Relaxed structures: F-43m ZnSe(110) on Fd-3m ZnAl2S4(110)

3 cells of ZnSe(110) on 1 of ZnAl2S4(110), with [1-1-2] along [1-10]; the film is strained by +2.1% and +2.1% in the plane and −1.3% along its normal. The learned potential PET-MAD placed the film on the substrate, for up to three pairs of terminations. DFT then relaxed up to 6 Å on each side of the interface, with the rest of the substrate held and the rest of the film rigid, and the same atoms of each slab alone.

The interface (24 Al, 48 S, 30 Se and 42 Zn atoms), relaxed in r2SCAN+rVV10:
144
Lattice="7.0583 0 0 0 9.9819 0 0 0 56" pbc="T T F"
S 7.057 0.901 7.465
S 7.054 6.536 7.947
Al 7.054 8.889 8.253
Zn 7.057 2.343 9.277
S 1.841 3.848 9.453
S 5.213 3.845 9.453
S 1.697 8.528 9.735
S 5.356 8.527 9.733
Al 1.514 6.059 9.752
Al 5.539 6.056 9.75
Zn 3.528 9.706 10.112
Al 3.527 3.751 11.076
S 3.527 6.124 11.088
S 0 1.146 11.46
S 3.529 1.405 11.497
S 7.056 6.344 11.461
Al 0 8.763 11.497
Al 1.746 1.295 13.13
Al 5.314 1.297 13.13
S 1.934 3.66 13.089
S 5.12 3.66 13.089
Zn 3.529 7.4 13.076
S 1.674 8.834 13.17
S 5.381 8.836 13.169
Zn 7.057 4.832 13.261
S 0 1.156 14.762
S 3.529 1.339 14.762
Al 3.529 3.743 14.892
Al 0 8.734 14.892
S 3.529 6.147 15.021
S 0 6.33 15.021
Zn 3.529 0 16.656
Zn 0 2.495 16.656
S 1.894 3.835 16.656
S 5.164 3.835 16.656
Al 1.765 6.239 16.656
Al 5.294 6.239 16.656
S 1.635 8.642 16.656
S 5.423 8.642 16.656
S 3.529 6.147 18.291
S 0 6.33 18.291
Al 3.529 3.743 18.421
Al 0 8.734 18.421
S 0 1.156 18.55
S 3.529 1.339 18.55
Al 1.765 1.248 20.185
Al 5.294 1.248 20.185
S 1.894 3.651 20.185
S 5.164 3.651 20.185
Zn 0 4.991 20.185
Zn 3.529 7.486 20.185
S 1.635 8.826 20.185
S 5.423 8.826 20.185
S 0 1.156 21.82
S 3.529 1.339 21.82
Al 3.529 3.743 21.95
Al 0 8.734 21.95
S 3.529 6.147 22.08
S 0 6.33 22.08
Zn 3.536 9.88 23.598
S 5.139 3.795 23.741
S 1.873 3.859 23.744
Al 1.761 6.248 23.725
Al 5.301 6.218 23.696
S 1.613 8.633 23.725
S 5.451 8.649 23.706
Zn 0.003 2.482 23.764
S 3.582 6.181 25.315
S 7.013 6.288 25.339
S 3.447 1.387 25.405
Al 3.438 3.847 25.55
Al 7.048 8.647 25.559
S 0.074 1.175 25.761
Al 1.961 0.622 26.974
Al 5.034 1.133 27.048
S 5.259 3.468 27.217
Zn 3.725 7.525 27.22
S 5.482 8.949 27.232
S 1.613 8.458 27.31
Zn 6.87 5.26 27.428
S 1.948 4.2 27.509
S 3.281 1.227 28.636
Al 3.825 4.298 28.793
S 5.097 6.221 28.831
Se 6.172 0.048 30.535
Se 1.412 6.768 30.545
Zn 6.132 7.563 30.667
Zn 3.901 0.77 30.823
Se 3.63 3.422 31.004
Zn 1.501 4.565 31.317
Zn 0.13 0.792 32.568
Zn 2.488 7.559 32.591
Se 2.505 0.053 32.655
Se 0.085 3.337 32.748
Se 4.872 6.825 32.669
Zn 4.938 4.418 32.809
Se 6.046 0.092 34.638
Zn 3.71 0.908 34.63
Se 1.336 6.735 34.626
Se 3.675 3.402 34.667
Zn 1.355 4.259 34.675
Zn 6.069 7.607 34.653
Se 2.505 0.081 36.61
Zn 0.176 0.928 36.611
Se 0.153 3.408 36.61
Zn 4.881 4.256 36.611
Se 4.858 6.735 36.61
Zn 2.529 7.583 36.611
Se 6.035 0.081 38.58
Zn 3.705 0.928 38.581
Se 3.682 3.408 38.58
Zn 1.352 4.256 38.581
Se 1.329 6.735 38.58
Zn 6.058 7.583 38.581
Se 2.505 0.081 40.55
Se 0.153 3.408 40.55
Se 4.858 6.735 40.55
Zn 0.176 0.928 40.551
Zn 4.881 4.256 40.551
Zn 2.529 7.583 40.551
Se 6.035 0.081 42.52
Zn 3.705 0.928 42.521
Se 3.682 3.408 42.52
Zn 1.352 4.256 42.521
Se 1.329 6.735 42.52
Zn 6.058 7.583 42.521
Se 2.519 0.089 44.501
Zn 0.186 0.932 44.466
Se 0.166 3.416 44.501
Zn 4.891 4.26 44.466
Se 4.872 6.743 44.501
Zn 2.538 7.587 44.466
Se 6.036 0.081 46.449
Se 3.683 3.408 46.449
Se 1.33 6.736 46.449
Zn 3.706 0.927 46.522
Zn 1.353 4.254 46.522
Zn 6.059 7.582 46.522
Zn 0.519 1.175 47.935
Zn 5.225 4.502 47.935
Zn 2.872 7.829 47.935
Se 2.598 0.147 48.545
Se 0.245 3.475 48.545
Se 4.95 6.802 48.545

The strained slab of F-43m ZnSe(110) alone (30 Se and 30 Zn atoms), relaxed in r2SCAN+rVV10:
60
Lattice="7.0583 0 0 0 9.9819 0 0 0 32" pbc="T T F"
Se 6.13 0.136 7.021
Se 3.776 3.462 7.021
Se 1.424 6.791 7.021
Zn 4.051 1.161 7.629
Zn 1.7 4.491 7.63
Zn 6.404 7.817 7.628
Zn 0.176 0.923 9.042
Zn 4.883 4.25 9.04
Zn 2.53 7.578 9.043
Se 2.507 0.075 9.118
Se 0.156 3.403 9.118
Se 4.862 6.73 9.117
Se 6.049 0.087 11.064
Zn 3.713 0.931 11.099
Se 3.697 3.416 11.064
Zn 1.361 4.26 11.099
Se 1.342 6.742 11.064
Zn 6.066 7.586 11.098
Se 2.501 0.081 13.045
Zn 0.172 0.929 13.046
Se 0.148 3.408 13.045
Zn 4.877 4.256 13.046
Se 4.854 6.736 13.045
Zn 2.525 7.583 13.046
Se 6.03 0.081 15.015
Zn 3.701 0.929 15.015
Se 3.678 3.408 15.015
Zn 1.348 4.256 15.015
Se 1.325 6.736 15.015
Zn 6.054 7.583 15.015
Se 2.501 0.081 16.985
Zn 0.172 0.929 16.985
Se 0.148 3.408 16.985
Zn 4.877 4.256 16.985
Se 4.854 6.736 16.985
Zn 2.525 7.583 16.985
Se 6.03 0.081 18.955
Zn 3.701 0.929 18.955
Se 3.678 3.408 18.955
Zn 1.348 4.256 18.955
Se 1.325 6.736 18.955
Zn 6.054 7.583 18.955
Se 2.515 0.089 20.936
Zn 0.181 0.933 20.901
Se 0.162 3.417 20.936
Zn 4.887 4.26 20.901
Se 4.868 6.744 20.936
Zn 2.534 7.587 20.901
Se 6.032 0.082 22.883
Se 3.679 3.409 22.883
Se 1.326 6.736 22.883
Zn 3.702 0.927 22.956
Zn 1.349 4.255 22.956
Zn 6.055 7.582 22.956
Zn 0.515 1.175 24.37
Zn 5.22 4.502 24.37
Zn 2.868 7.829 24.37
Se 2.593 0.148 24.98
Se 0.241 3.475 24.98
Se 4.946 6.802 24.98
